Relaxed structures: amorphous Si48Al37Zr15 oxynitride with 33% N

A learned potential made each cell by melting and quenching, and DFT then relaxed it at 0 K.

A cell of the glass, with its volume free (Al14N20O41Si19Zr6), relaxed in r2SCAN+rVV10:
100
Lattice="10.5504 0 0 0 10.5504 0 0 0 10.5504" pbc="T T T"
O 0.619 8.633 0.219
O 5.526 8.474 0.421
O 1.84 1.974 0.496
Al 1.531 4.9 0.523
O 4.705 0.352 0.552
O 6.779 6.035 0.712
O 8.494 2.604 0.822
Zr 8.492 4.691 0.787
O 8.5 8.661 1.15
O 2.119 6.312 1.433
Zr 10.486 2.248 1.527
N 4.547 4.255 1.507
Al 1.546 8.049 1.671
O 3.138 8.742 1.677
Si 5.803 5.456 1.931
N 9.691 5.888 1.98
Si 4.689 8.419 1.968
O 1.277 4.05 2.133
N 4.926 6.786 2.481
O 6.998 4.539 2.642
Zr 9.028 7.732 2.71
O 0.743 0.93 2.765
Al 3.295 5.948 2.863
O 5.274 9.597 2.912
Al 4.204 3.149 2.965
Si 0.074 4.89 2.999
N 0.349 8.455 3.033
O 8.396 1.127 3.225
O 3.274 1.573 3.157
N 9.641 3.482 3.283
O 5.639 2.155 3.407
Al 4.839 0.563 3.615
Zr 7.614 2.821 3.746
Si 1.809 1.236 3.903
O 3.596 4.455 3.988
O 2.553 7.035 4.005
O 8.011 9.006 4.05
Al 8.614 0.038 4.547
Si 0.692 9.105 4.535
O 2.154 10.103 4.507
N 0.542 5.379 4.584
O 7.685 6.44 4.646
N 1.323 2.283 5.111
O 10.229 10.227 5.082
O 4.456 0.386 5.296
Si 1.704 6.515 5.292
Al 7.426 8.023 5.337
Zr 10.299 3.63 5.351
O 5.612 4.993 5.64
Si 7.18 5.223 5.621
N 8.081 3.751 5.655
Al 3.889 4.668 5.796
N 0.811 7.942 5.822
O 7.701 0.833 5.856
Si 3.202 10.197 5.914
N 2.726 5.911 6.479
N 6.196 8.497 6.479
O 8.757 8.349 6.585
O 3.556 8.823 6.667
Al 1.072 1.542 6.773
O 9.888 1.681 6.831
O 2.249 0.354 6.941
O 3.609 3.401 7.004
Si 10.296 8.097 7.132
O 7.67 5.684 7.165
Si 8.405 1.185 7.299
O 10.136 4.218 7.541
Si 4.911 8.554 7.491
Al 8.315 3.959 7.721
Al 7.384 8.976 7.742
O 9.98 6.772 8.067
O 8.397 10.33 8.134
Al 3.003 6.333 8.243
O 0.153 9.199 8.319
N 7.859 2.343 8.44
N 1.37 2.438 8.449
O 4.661 7.25 8.442
Si 2.98 3.308 8.47
Si 8.415 6.477 8.452
O 5.504 9.689 8.656
Si 0.561 4.001 8.858
O 2.196 7.681 8.945
N 2.162 4.789 9.119
N 7.522 7.719 9.098
O 8.309 5.076 9.294
Si 1.473 9.002 9.398
N 3.992 2.663 9.636
O 5.014 5.251 9.615
N 2.21 10.507 9.565
Si 1.082 1.213 9.735
Al 5.902 6.874 9.833
Si 7.515 1.971 10.115
Zr 9.104 9.705 10.15
N 10.115 0.9 10.337
Si 5.787 10.034 10.299
N 7.252 0.31 10.429
Al 3.362 1.128 10.445
Si 4.95 3.825 10.402
N 10.5 4.122 10.43
O 6.441 3.173 10.503

A cell of the glass, with its volume free (Al15N21O41Si19Zr6), relaxed in r2SCAN+rVV10:
102
Lattice="10.8639 0 0 0 10.8639 0 0 0 10.8639" pbc="T T T"
N 8.392 3.867 0.153
Al 3.317 9.511 0.189
Al 3.72 1.618 0.404
Al 5.096 3.89 0.481
Al 1.942 4.518 0.529
Si 10.063 6.988 0.677
O 0.489 3.302 0.817
N 3.342 3.436 0.915
O 8.32 0.283 1.015
N 8.511 6.541 1.156
Si 7.495 7.859 1.316
Al 1.982 7.506 1.498
O 6.009 7.4 1.699
O 1.875 5.749 1.783
O 3.356 8.661 1.793
Zr 7.94 4.651 1.915
O 6.021 3.812 1.989
N 0.16 7.499 2.009
N 3.924 1.365 2.236
N 8.212 8.918 2.416
Si 7.635 10.527 2.397
Al 5.029 8.572 2.516
Si 3.246 2.915 2.586
Al 0.061 2.977 2.628
N 5.919 10.273 2.575
O 10.023 4.495 2.711
O 1.691 2.949 3.11
Al 0.263 5.913 3.076
Si 4.891 0.527 3.318
O 0.697 9.916 3.344
Zr 9.913 8.76 3.456
O 8.381 0.341 3.688
Al 5.662 3.338 3.802
O 7.548 3.612 3.833
N 3.942 3.865 3.771
O 9.7 6.754 4.086
O 4.56 7.918 4.063
O 10.421 2.016 4.206
O 5.555 1.593 4.368
O 1.42 5.727 4.375
O 3.97 10.498 4.447
Al 2.524 4.367 4.756
Si 3.81 8.922 5.036
Si 1.02 9.902 4.957
Al 8.919 1.067 5.18
O 1.565 0.546 5.348
N 2.141 8.652 5.338
Si 0.731 1.953 5.432
Si 7.565 3.771 5.46
N 10.335 9.467 5.535
O 5.949 4.022 5.628
Si 9.245 6.467 5.64
O 1.676 3.175 5.738
O 8.303 5.136 5.826
O 8.06 2.366 6.081
O 3.2 5.403 6.122
Zr 1.663 6.8 6.233
N 8.339 7.737 6.333
N 10.652 6.062 6.446
Zr 4.34 0.417 6.54
N 4.592 9.163 6.532
O 8.237 10.715 6.462
O 10.504 1.725 6.645
Al 4.792 4.884 6.689
Si 9.1 9.255 6.705
O 5.644 6.446 6.904
Si 4.928 7.851 7.544
N 5.749 1.299 7.626
Al 7.298 6.978 7.695
O 2.907 0.345 7.847
Al 7.582 0.93 7.821
O 4.503 3.756 7.98
O 3.559 7.218 8.212
Si 10.425 2.121 8.286
O 9.352 9.187 8.307
Zr 10.17 5.702 8.386
N 1.006 7.231 8.425
N 6.199 8.16 8.545
Si 5.501 2.662 8.615
O 7.006 3.32 8.709
N 10.363 3.748 8.751
N 8.154 5.806 8.788
N 9.133 1.203 8.86
O 1.008 1.717 8.938
Si 1.917 0.414 9.138
O 0.766 10.064 9.126
O 7.107 10.608 9.231
Si 2.436 6.832 9.333
Si 0.684 8.503 9.513
Si 7.438 4.569 9.719
Si 6.309 9.261 9.75
O 2.507 5.367 9.938
Zr 8.994 10.433 10.041
O 5.066 2.358 10.22
O 6.035 5.03 10.443
N 2.122 8.102 10.512
O 10.231 8.332 10.515
O 4.945 9.499 10.519
N 2.707 0.297 10.599
Al 10.132 3.896 10.567
O 10.649 5.716 10.646
O 7.501 8.749 10.77

A cell of the glass, with its volume free (Al14N20O41Si19Zr6), relaxed in r2SCAN+rVV10:
100
Lattice="10.6799 0 0 0 10.6799 0 0 0 10.6799" pbc="T T T"
O 9.142 2.304 0.06
N 3.251 6.559 0.232
O 4.31 2.207 0.336
Si 7.643 3.057 0.281
O 4.208 9.356 0.385
O 8.063 4.57 0.566
O 0.075 4.856 0.628
Al 2.74 8.296 0.627
Al 4.679 0.552 0.929
O 9.369 9.984 0.907
N 1.709 2.507 0.963
Al 7.549 9.47 1.124
Si 1.067 3.944 1.614
O 7.058 2.481 1.661
Al 9.254 4.844 1.773
Si 3.194 6.088 1.836
N 6.157 10.565 1.961
O 3.306 0.545 2.11
Si 2.051 1.481 2.338
O 2.376 7.58 2.342
N 2.141 4.891 2.426
O 0.655 0.598 2.57
O 10.392 3.586 2.578
O 4.628 5.798 2.56
Al 10.028 10.041 2.627
N 7.547 8.561 2.662
O 8.813 6.048 2.849
N 10.214 8.346 3.166
Si 6.094 9.3 3.208
Zr 6.991 1.453 3.301
O 8.949 0.583 3.373
Si 8.711 7.566 3.383
O 4.947 8.233 3.538
Al 1.114 7.623 3.665
N 1.916 2.485 3.904
Zr 10.273 1.992 3.975
O 8.414 3.034 4.279
Al 2.029 4.624 4.268
O 0.646 5.933 4.419
Zr 4.983 6.389 4.41
N 5.432 2.091 4.484
N 6.261 10.217 4.703
O 3.303 5.631 4.909
O 8.021 7.44 4.909
O 1.742 8.595 4.944
O 3.434 0.342 5.076
Si 2.202 1.367 5.204
O 0.753 0.621 5.254
Si 5.051 0.614 5.31
Al 5.784 3.094 5.907
Si 8.698 3.404 5.883
O 5.761 4.899 5.874
Si 0.064 5.745 5.981
O 9.056 9.862 5.96
O 9.97 2.344 6.052
Zr 7.295 8.842 6.061
O 5.407 7.678 6.234
O 1.193 4.518 6.32
N 9.186 4.989 6.276
Si 1.517 8.418 6.511
O 7.38 2.772 6.624
O 2.405 2.177 6.676
N 0.243 7.241 6.777
Zr 10.228 0.263 6.954
N 5.211 0.877 6.988
O 2.877 7.858 7.145
O 4.825 3.326 7.489
Si 4.381 7.542 7.501
N 1.258 9.822 7.515
Si 5.4 4.905 7.567
Al 1.604 3.479 7.683
Al 8.242 5.753 7.703
O 7.785 7.482 7.743
Al 3.824 1.774 7.791
O 7.443 9.883 8.024
N 4.285 5.98 8.127
O 8.865 1.427 8.222
O 6.831 4.978 8.246
Zr 6.78 1.2 8.324
Al 10.617 7.22 8.569
O 4.817 8.68 8.569
O 0.05 3.221 8.758
O 9.484 5.831 8.938
Si 7.959 8.592 8.957
O 1.25 6.078 9.074
Si 1.697 10.469 9.073
N 2.804 1.068 9.176
N 2.622 3.769 9.228
N 9.619 8.586 9.318
N 0.112 0.491 9.442
Si 9.893 1.902 9.394
Al 2.994 5.616 9.404
Al 0.079 4.85 9.58
O 6.815 2.666 9.653
O 5.661 0.237 9.86
Si 5.402 9.285 9.922
Si 2.881 2.439 10.31
N 6.938 8.63 10.302
Si 10.424 9.681 10.314
N 1.431 9.289 10.407

A cell of the glass, with its volume free (Al15N19O40Si18Zr5), relaxed in r2SCAN+rVV10:
97
Lattice="10.5414 0 0 0 10.5414 0 0 0 10.5414" pbc="T T T"
O 10.048 9.214 0.046
Si 7.814 4.793 0.312
Zr 5.088 2.374 0.373
O 6.218 4.414 0.42
Al 0.151 0.526 0.506
N 0.225 2.502 0.591
O 6.037 0.685 0.831
Si 0.255 7.913 0.88
O 7.631 9.094 0.896
O 3.174 2.037 1.084
O 1.572 8.742 1.223
Al 3.264 8.924 1.286
Al 8.071 7.421 1.402
O 8.773 4.656 1.594
O 4.802 7.921 1.694
Al 9.998 3.435 2.111
O 4.305 5.313 2.136
N 9.779 7.498 2.149
Zr 5.965 9.743 2.123
O 10.445 0.307 2.292
O 3.875 10.25 2.277
N 5.216 2.553 2.606
Al 3.654 1.43 2.683
Si 4.193 6.798 2.739
N 8.696 2.394 2.98
O 2.767 7.411 3.046
N 7.381 7.257 3.097
Si 4.786 4.12 3.228
Si 9.179 0.83 3.273
O 7.849 10.37 3.276
Al 6.954 2.837 3.407
N 0.601 3.972 3.596
Si 9.038 7.312 3.64
N 6.373 4.557 3.739
Al 1.076 0.416 3.757
N 2.291 1.681 3.82
Si 6.574 6.168 4.113
O 5.603 10.001 4.134
O 4.999 6.819 4.204
O 1.138 9.27 4.257
Si 2.022 3.275 4.376
N 3.572 4.087 4.373
O 9.117 5.829 4.486
Al 1.948 7.714 4.541
Si 6.951 0.067 4.719
N 9.996 0.597 4.788
Si 0.081 5.067 4.791
O 9.301 8.394 4.778
O 6.984 1.7 4.855
O 0.996 6.367 4.985
Si 10.322 9.506 5.386
O 6.888 6.457 5.72
Zr 8.706 2.421 6.032
O 2.965 8.043 5.97
O 7.702 10.039 5.998
N 1.904 3.516 6.128
Al 3.714 3.796 6.195
N 9.99 4.345 6.271
Al 8.323 5.424 6.347
Zr 4.914 7.069 6.488
N 7.439 3.846 6.552
O 4.403 2.294 6.674
N 0.41 9.175 6.837
O 5.496 8.735 7.039
O 4.182 5.192 7.242
Si 1.96 8.791 7.173
Si 0.804 3.915 7.292
Al 6.841 9.737 7.488
O 6.265 0.749 7.825
O 2.813 10.053 7.757
O 8.632 6.399 7.891
Si 5.099 1.804 8.001
O 8.748 2.006 7.965
Al 7.464 3.316 8.283
O 0.881 5.307 8.3
O 2.118 7.652 8.301
O 6.01 6.567 8.444
O 0.677 2.824 8.522
N 7.763 8.876 8.827
N 5.784 3.069 8.926
Si 7.472 7.181 8.877
O 4.094 1.176 9.191
Zr 4.655 4.983 9.283
Al 9.703 5.713 9.251
Si 1.729 6.453 9.27
Si 3.031 10.464 9.291
Al 9.715 2.479 9.5
N 8.672 4.08 9.523
O 3.299 3.578 9.756
O 3.149 6.13 9.949
O 1.67 0.624 9.983
Si 8.5 9.678 10.132
O 9.004 0.722 10.182
O 3.684 9.343 10.202
N 0.388 6.663 10.275
Al 1.954 2.522 10.355
N 7.947 6.484 10.383

A cell of the glass, with its volume free (Al14N20O41Si19Zr6), relaxed in r2SCAN+rVV10:
100
Lattice="10.475 0 0 0 10.475 0 0 0 10.475" pbc="T T T"
O 5.46 7.325 0.063
O 2.547 8.014 0.134
O 1.155 4.06 0.348
Si 5.851 3.076 0.477
Al 9.926 8.401 0.506
N 6.433 9.755 0.828
N 7.508 2.88 1.21
O 9.367 10.037 1.231
O 5.153 4.529 1.315
Zr 4.111 9.184 1.322
Al 8.956 4.101 1.649
O 5.213 2.167 1.934
O 2.43 5.685 1.925
O 0.448 8.226 1.97
O 3.348 0.202 2.14
N 9.038 5.695 2.534
Si 6.887 9.682 2.489
Si 6.735 2.231 2.664
O 7.985 8.435 2.683
O 6.424 6.224 2.756
O 3.436 7.961 2.845
Si 5.558 4.848 2.94
Al 3.698 1.714 2.971
N 2.267 2.922 2.988
O 9.94 3.299 2.961
Si 7.919 6.806 3.138
O 5.53 9.059 3.085
Si 2.615 4.572 3.168
N 7.231 0.704 3.298
Zr 1.618 7.306 3.338
Zr 9.925 9.706 3.313
O 0.55 0.86 3.377
O 6.592 3.652 3.505
Si 0.762 2.431 3.635
N 4.161 4.901 3.846
N 1.343 5.315 4.119
Al 4.506 8.207 4.269
Zr 9.649 4.99 4.401
O 4.491 1.616 4.488
O 0.234 8.206 4.522
N 8.346 6.768 4.774
N 8.789 9.808 4.995
Si 7.551 0.417 5.101
O 5.453 6.92 5.1
O 0.539 2.795 5.241
O 3.764 9.511 5.245
O 8.155 1.924 5.4
N 2.741 7.146 5.473
Al 4.268 5.628 5.611
O 8.043 4.548 5.739
Si 1.753 5.782 5.746
Al 4.546 0.561 5.841
Al 9.079 8.2 5.767
Al 6.961 6.311 5.983
N 6.29 10.355 6.118
O 0.15 5.785 6.198
Si 8.129 3.103 6.489
N 2.846 4.742 6.466
Al 3.277 8.516 6.618
O 7.356 7.864 6.836
Al 0.54 2.252 6.94
O 5.657 5.184 6.869
O 0.468 0.544 7.224
Si 6.244 9.03 7.237
O 9.986 8.436 7.256
O 3.797 0.729 7.399
O 4.798 8.287 7.397
N 9.528 3.225 7.541
N 6.926 2.872 7.6
Al 10.154 5.012 7.692
Si 0.439 9.55 7.838
O 2.057 8.898 7.911
Si 5.675 3.915 7.979
O 4.175 3.255 8.098
Si 2.784 4.404 8.104
O 1.669 2.962 8.259
O 8.753 5.86 8.278
O 1.228 5.305 8.467
N 6.565 9.437 8.885
Al 3.956 1.417 8.987
Zr 8.133 3.02 9.316
N 3.508 5.368 9.375
O 8.211 0.909 9.637
N 6.203 4.298 9.604
Si 2.217 9.222 9.579
N 0.484 9.632 9.613
Si 8.967 6.257 9.824
Si 6.65 0.335 9.882
N 5.654 1.688 9.872
O 3.523 10.126 9.85
Si 1.418 2.746 9.962
O 10.421 2.046 10.096
O 2.8 2.02 10.238
O 0 6.84 10.183
Si 6.714 8.336 10.215
Al 9.807 0.473 10.32
Al 5.065 5.617 10.266
O 8.955 4.691 10.429
Zr 1.859 5.908 10.433
N 8.208 7.616 10.451

A cell of the glass, with its volume free (Al15N21O41Si19Zr6), relaxed in r2SCAN+rVV10:
102
Lattice="10.5724 0 0 0 10.5724 0 0 0 10.5724" pbc="T T T"
Al 6.796 5.82 0.058
O 8.108 4.727 0.421
Si 8.725 3.263 0.517
N 5.029 4.862 0.547
O 9.259 8.724 0.615
Al 4.079 1.044 0.652
N 1.049 5.24 0.828
N 6.546 9.745 0.796
Al 8.272 10.137 0.86
O 0.311 0.481 1.018
O 7.4 2.428 1.127
Zr 1.601 7.365 1.239
Al 5.775 3.38 1.465
N 6.183 6.905 1.523
Al 5.142 8.74 1.469
O 4.586 2.233 1.71
Si 4.688 5.981 1.824
O 3.662 7.303 1.784
O 3.892 10.241 1.824
N 9.796 3.115 1.929
Si 0.566 4.177 1.966
O 8.451 0.26 2.547
Zr 0.191 0.696 2.973
Si 6.916 7.347 2.993
O 6.575 3.655 3.107
Zr 8.041 2.262 3.227
O 1.505 4.01 3.238
O 1.016 6.872 3.155
N 4.447 5.103 3.278
O 8.348 8.064 3.292
Si 3.442 0.067 3.351
N 5.932 8.78 3.389
N 2.081 1.093 3.615
O 0.111 9.44 3.647
Al 7.694 9.725 3.913
O 3.29 9.163 4.042
Al 2.899 4.608 4.096
N 7.012 6.073 4.099
Si 5.908 4.805 4.165
N 4.371 0.999 4.457
O 9.644 1.439 4.521
Si 4.737 8.608 4.612
Si 0.755 6.413 4.685
N 7.176 0.903 4.835
O 10.119 5.31 4.841
Si 2.875 1.691 5.009
O 4.495 7.119 5.095
Si 10.295 9.219 5.215
O 3.206 3.283 5.266
O 2.212 5.861 5.264
Zr 8.332 7.002 5.444
Si 5.619 0.602 5.523
N 8.599 9.24 5.541
O 8.399 3.149 5.569
O 5.741 4.111 5.585
Si 8.535 1.522 5.822
N 0.14 7.613 5.764
N 5.289 9.539 5.95
O 0.529 10.237 6.105
Al 9.616 4.275 6.215
Al 3.585 6.552 6.422
O 2.324 1.346 6.52
Al 4.53 3.436 6.624
O 5.335 1.627 6.795
N 6.902 7.396 6.804
O 0.295 3.386 7.046
O 8.67 5.502 7.034
O 3.866 5.006 7.175
Si 5.642 8.442 7.283
N 8.715 0.923 7.369
Al 8.234 9.59 7.439
Al 1.647 10.368 7.403
Si 0.314 7.665 7.533
N 4.235 7.566 7.848
O 1.641 8.576 7.834
O 0.683 6.146 8.036
Al 7.441 6.22 8.051
Al 4.387 1.082 8.223
Zr 1.66 2.692 8.198
O 3.794 2.777 8.214
N 9.523 8.435 8.238
O 3.251 10.315 8.25
N 6.513 9.523 8.323
N 0.606 0.808 8.826
Si 9.437 1.231 8.892
O 6.166 5.417 8.929
Al 3.099 8.51 9.099
O 2.009 4.376 9.218
Zr 4.064 5.434 9.178
Si 1.197 5.796 9.645
O 9.383 2.747 9.662
O 7.952 6.92 9.663
O 5.166 0.827 9.788
Si 9.299 7.861 9.848
O 8.598 0.355 9.918
N 2.626 6.77 9.926
Si 5.895 9.839 9.854
O 0.071 6.995 10.218
O 4.556 8.864 10.213
Si 1.321 0.257 10.352
O 2.538 1.345 10.452
O 1.839 9.268 10.474
